Relaxed point defects in BaLa8CoSi6O26 (P3)

Each is one defect in a periodic cell, named by the atoms that it adds and removes. Nearby atoms may have rearranged, and its site needn't be the most stable one. Unless it was free, the lattice is the bulk crystal's, which may come from another functional.

One interstitial Br atom (Ba2BrCo2La16O52Si12, net moment 5 μB), relaxed in r2SCAN+U with the lattice free:
85
Lattice="4.8611 -8.419 -0.0127 -9.7456 -0.0244 -7.1647 19.5172 0.0421 -0.0353" pbc="T T T"
La -4.881 -2.864 -7.172
Ba -9.637 -0.054 -7.145
Ba 0.054 -0.057 -7.129
O 7.731 -7.953 -6.771
O 8.917 -2.672 -6.777
O -1.961 -7.911 -6.567
O 12.636 -6.261 -6.618
O 3.048 -6.204 -6.608
O -0.929 -2.814 -6.587
La 10.868 -7.679 -5.366
La 1.12 -7.64 -5.371
O 15.035 -6.499 -5.361
Si 13.577 -5.771 -5.369
O 9.826 -5.657 -5.401
La -2.241 -5.556 -5.363
La 11.055 -3.703 -5.398
O 6.587 -2.864 -5.43
Si 8.082 -2.243 -5.432
Si 2.9 -0.45 -5.399
O 5.3 -6.562 -5.258
Si 3.884 -5.757 -5.268
O 13.664 -4.148 -5.297
La 1.269 -3.713 -5.333
Si -1.739 -2.297 -5.255
O 1.53 -1.329 -5.275
O 4.283 -1.298 -5.321
La 7.515 -5.499 -5.227
O 3.985 -4.131 -5.191
O -3.19 -3.042 -5.174
O 11.273 -1.264 -5.195
O -1.81 -0.666 -5.235
O 8.086 -0.624 -5.249
Si 12.65 -0.392 -5.243
O -5.493 -1.312 -5.133
O 0.019 -5.639 -4.774
O 7.642 -7.804 -4.186
O 8.964 -2.85 -4.201
O 12.805 -6.421 -4.076
O 17.319 -7.741 -4.033
O 3.023 -6.394 -4.034
O -0.737 -2.659 -4.012
Co 5.118 -2.884 -3.834
Co 14.692 -2.669 -3.702
La 4.916 -8.415 -3.635
La 14.681 -8.387 -3.622
O 6.309 -4.538 -3.219
O 0.871 -8.088 -2.969
O 17.021 -5.136 -2.973
O 11.605 -3.761 -2.972
O 10.502 -7.977 -2.94
O 8.302 -5.516 -2.862
O 1.655 -3.703 -2.865
O 14.497 -4.281 -2.28
O 6.492 -2.076 -2.33
O 3.786 -2.018 -2.321
O 13.319 -1.722 -2.253
O 16.234 -2.175 -2.246
O 1.34 -1.208 -1.99
O 12.863 -8.371 -1.87
La 8.293 -7.859 -1.914
La 18.305 -7.515 -1.851
O 5.916 -6.881 -1.937
O 15.213 -6.744 -1.899
La 12.571 -5.7 -1.866
Si 15.788 -5.223 -1.921
La 18.541 -3.605 -1.868
La 8.455 -3.365 -1.924
Si 2.288 -2.535 -1.926
Si 11.937 -2.541 -1.929
O 10.624 -1.567 -1.927
Si 16.335 -0.588 -1.94
Si 6.472 -0.508 -1.895
O -1.653 -0.082 -1.882
La 2.24 -5.861 -1.794
Si 5.827 -5.268 -1.826
O 4.327 -4.746 -1.535
O 19.497 -5.613 -1.36
O 6.685 -4.634 -0.565
Br 9.909 -5.643 -0.535
O 16.372 -4.701 -0.489
O 12.231 -3.273 -0.478
O 15.551 -0.328 -0.512
O 2.338 -3.11 -0.393
O 5.699 -0.457 -0.446
La 14.681 -2.721 -0.132
